Relaxed structures: P63/mmc TaS2(0001) on R-3 Mo3Te4(10-11)

15 cells of TaS2(0001) on 3 of Mo3Te4(10-11), with [11-20] along [1-210]; the film is strained by +3.1% and +2.6% in the plane and −1.8% along its normal. The learned potential PET-MAD placed the film on the substrate, for up to three pairs of terminations. DFT then relaxed up to 6 Å on each side of the interface, with the rest of the substrate held and the rest of the film rigid, and the same atoms of each slab alone.

The interface (36 Mo, 60 S, 30 Ta and 48 Te atoms), relaxed in r2SCAN+rVV10:
174
Lattice="-7.424 7.1072 0 -6.494 -14.2145 0 0 0 38.4" pbc="T T F"
Te -5.327 -10.482 7.211
Te -5.637 -3.375 7.211
Te -5.947 3.732 7.211
Te -8.781 -9.19 7.887
Te -9.091 -2.083 7.887
Te -1.977 -2.083 7.887
Te -11.797 -6.829 8.183
Te -4.683 -6.829 8.183
Mo -10.443 -4.419 8.217
Mo -3.329 -4.419 8.217
Te -4.993 0.279 8.183
Mo -3.639 2.688 8.217
Te -8.207 -5.779 9.05
Te -8.517 1.329 9.05
Te -1.403 1.329 9.05
Mo -11.112 -9.379 9.365
Mo -11.422 -2.272 9.365
Mo -4.308 -2.272 9.365
Mo -5.349 -11.711 9.656
Mo -5.659 -4.604 9.656
Mo -5.969 2.504 9.656
Mo -8.88 -10.524 10.279
Mo -9.19 -3.417 10.279
Mo -2.076 -3.417 10.279
Mo -10.566 -5.809 10.527
Mo -3.452 -5.809 10.527
Mo -3.762 1.299 10.527
Te -6.319 -9.368 10.824
Te -6.629 -2.261 10.824
Te -6.939 4.846 10.824
Te -9.881 -8.341 11.67
Te -10.191 -1.233 11.67
Te -3.077 -1.233 11.67
Mo -11.504 -3.635 11.776
Mo -4.39 -3.635 11.776
Mo -4.7 3.473 11.776
Te -12.861 -6.003 11.999
Te -5.747 -6.003 11.999
Te -6.057 1.104 11.999
Te -8.794 -11.878 12.656
Te -9.104 -4.771 12.656
Te -9.414 2.336 12.656
Te -5.124 -10.091 14.331
Te -5.434 -2.984 14.331
Te -5.744 4.123 14.331
Te -8.456 -8.892 14.97
Te -8.809 -1.776 14.969
Te -1.653 -1.813 15.002
Mo -10.167 -4.145 15.203
Mo -3.048 -4.13 15.229
Mo -3.354 2.979 15.186
Te -11.444 -6.567 15.308
Te -4.331 -6.549 15.343
Te -4.651 0.546 15.294
Te -7.574 -12.595 16.069
Te -7.884 -5.497 16.078
Te -8.222 1.626 16.144
Mo -10.775 -9.075 16.49
Mo -11.107 -1.994 16.5
Mo -3.986 -1.963 16.523
Mo -12.428 -4.341 16.725
Mo -5.33 -4.293 16.74
Mo -5.631 2.786 16.714
Mo -8.521 -10.273 17.31
Mo -8.844 -3.177 17.296
Mo -1.754 -3.123 17.394
Mo -10.209 -5.59 17.591
Mo -3.133 -5.565 17.636
Mo -3.404 1.542 17.553
Te -6.566 5.082 18.049
Te -5.932 -9.199 18.11
Te -6.283 -2.01 18.076
Te -9.497 -8.075 18.77
Mo -4.037 -3.361 18.848
Te -9.862 -1.009 18.765
Te -2.726 -0.944 18.798
Mo -4.3 3.716 18.801
Mo -11.084 -3.457 18.888
Te -12.552 -5.733 19.051
Te -5.457 -5.687 19.068
Te -5.683 1.395 19.051
Te -8.411 -11.659 19.586
Te -8.64 -4.552 19.558
Te -8.946 2.453 19.592
S -5.89 -8.612 22.223
S -11.61 -7.21 22.202
S -10.848 -3.835 22.155
S -7.56 -2.952 22.219
S -4.29 -2.034 22.221
S -1.001 -1.048 22.189
S -10.049 -0.519 22.238
S -6.753 0.368 22.249
S -3.469 1.307 22.248
S -5.919 3.665 22.189
S -6.641 -11.961 22.289
S -9.162 -9.595 22.262
S -8.306 -6.29 22.261
S -5.061 -5.316 22.306
S -9.249 2.776 22.384
Ta -10.259 -5.808 23.712
Ta -9.451 -2.418 23.726
Ta -2.894 -0.583 23.745
Ta -8.595 -11.501 23.811
Ta -5.333 -10.48 23.757
Ta -11.111 -9.104 23.753
Ta -7.78 -8.181 23.784
Ta -4.528 -7.236 23.802
Ta -13.542 -6.799 23.757
Ta -6.989 -4.814 23.792
Ta -3.802 -3.874 23.848
Ta -6.229 -1.539 23.765
Ta -8.65 0.76 23.813
Ta -5.377 1.78 23.772
Ta -7.782 4.245 23.76
S -10.811 -3.89 25.193
S -9.198 2.755 25.249
S -6.645 -11.97 25.28
S -9.181 -9.588 25.278
S -5.895 -8.643 25.316
S -11.599 -7.183 25.258
S -8.366 -6.263 25.276
S -5.09 -5.343 25.341
S -7.586 -2.947 25.289
S -4.287 -1.952 25.282
S -1.008 -1.046 25.29
S -10.042 -0.582 25.316
S -6.719 0.37 25.301
S -3.462 1.302 25.293
S -5.926 3.668 25.279
S -7.222 -10.06 28.232
S -9.697 -7.691 28.232
S -6.418 -6.743 28.232
S -3.14 -5.796 28.232
S -12.172 -5.322 28.232
S -8.893 -4.374 28.232
S -5.615 -3.426 28.232
S -2.336 -2.479 28.232
S -11.368 -2.005 28.232
S -8.089 -1.057 28.232
S -4.811 -0.11 28.232
S -1.532 0.838 28.232
S -7.285 2.259 28.232
S -4.007 3.207 28.232
S -6.482 5.576 28.232
Ta -8.583 -11.482 29.745
Ta -5.304 -10.534 29.745
Ta -11.058 -9.113 29.745
Ta -7.779 -8.165 29.745
Ta -4.501 -7.218 29.745
Ta -13.532 -6.744 29.745
Ta -10.254 -5.796 29.745
Ta -6.975 -4.848 29.745
Ta -3.697 -3.901 29.745
Ta -9.45 -2.479 29.745
Ta -6.171 -1.532 29.745
Ta -2.893 -0.584 29.745
Ta -8.646 0.837 29.745
Ta -5.368 1.785 29.745
Ta -7.842 4.154 29.745
S -7.217 -10.056 31.275
S -9.692 -7.687 31.275
S -6.413 -6.74 31.275
S -3.135 -5.792 31.275
S -12.167 -5.318 31.275
S -8.888 -4.371 31.275
S -5.61 -3.423 31.275
S -2.331 -2.475 31.275
S -11.363 -2.002 31.275
S -8.084 -1.054 31.275
S -4.806 -0.106 31.275
S -1.527 0.841 31.275
S -7.28 2.263 31.275
S -4.002 3.21 31.275
S -6.476 5.579 31.275

The strained slab of P63/mmc TaS2(0001) alone (60 S and 30 Ta atoms), relaxed in r2SCAN+rVV10:
90
Lattice="-7.424 7.1072 0 -6.494 -14.2145 0 0 0 22.4" pbc="T T F"
S -6.663 -11.95 6.656
S -9.137 -9.58 6.656
S -5.858 -8.634 6.656
S -11.611 -7.212 6.656
S -8.334 -6.264 6.656
S -5.054 -5.316 6.656
S -10.808 -3.895 6.656
S -7.529 -2.947 6.656
S -4.25 -2 6.656
S -0.972 -1.052 6.656
S -10.004 -0.578 6.657
S -6.725 0.37 6.656
S -3.446 1.317 6.656
S -9.2 2.739 6.656
S -5.922 3.686 6.656
Ta -8.584 -11.479 8.186
Ta -5.304 -10.532 8.186
Ta -11.058 -9.111 8.186
Ta -7.778 -8.162 8.186
Ta -4.501 -7.215 8.186
Ta -13.532 -6.741 8.186
Ta -10.254 -5.793 8.186
Ta -6.975 -4.846 8.186
Ta -3.697 -3.898 8.186
Ta -9.45 -2.477 8.186
Ta -6.171 -1.529 8.186
Ta -2.893 -0.581 8.185
Ta -8.646 0.84 8.186
Ta -5.367 1.788 8.186
Ta -7.842 4.157 8.186
S -6.665 -11.95 9.706
S -9.139 -9.58 9.706
S -5.86 -8.633 9.706
S -11.613 -7.212 9.706
S -8.335 -6.264 9.706
S -5.056 -5.316 9.706
S -10.81 -3.894 9.707
S -7.531 -2.947 9.706
S -4.253 -1.999 9.706
S -0.974 -1.052 9.706
S -10.006 -0.578 9.706
S -6.727 0.37 9.706
S -3.449 1.317 9.706
S -9.202 2.739 9.706
S -5.924 3.686 9.706
S -7.227 -10.046 12.696
S -9.701 -7.677 12.696
S -6.423 -6.729 12.696
S -3.144 -5.782 12.696
S -12.176 -5.308 12.696
S -8.897 -4.36 12.696
S -5.619 -3.412 12.696
S -2.34 -2.465 12.696
S -11.372 -1.991 12.696
S -8.094 -1.043 12.696
S -4.815 -0.096 12.696
S -1.537 0.852 12.696
S -7.29 2.273 12.696
S -4.011 3.221 12.696
S -6.486 5.59 12.696
Ta -8.587 -11.468 14.209
Ta -5.309 -10.52 14.209
Ta -11.062 -9.099 14.209
Ta -7.783 -8.151 14.209
Ta -4.505 -7.204 14.209
Ta -13.537 -6.73 14.209
Ta -10.258 -5.782 14.209
Ta -6.98 -4.834 14.209
Ta -3.701 -3.887 14.209
Ta -9.454 -2.465 14.209
Ta -6.176 -1.518 14.209
Ta -2.897 -0.57 14.209
Ta -8.65 0.851 14.209
Ta -5.372 1.799 14.209
Ta -7.846 4.168 14.209
S -7.222 -10.042 15.739
S -9.696 -7.673 15.739
S -6.418 -6.726 15.739
S -3.139 -5.778 15.739
S -12.171 -5.304 15.739
S -8.892 -4.357 15.739
S -5.614 -3.409 15.739
S -2.335 -2.461 15.739
S -11.367 -1.987 15.739
S -8.089 -1.04 15.739
S -4.81 -0.092 15.739
S -1.532 0.855 15.739
S -7.285 2.277 15.739
S -4.006 3.225 15.739
S -6.481 5.593 15.739
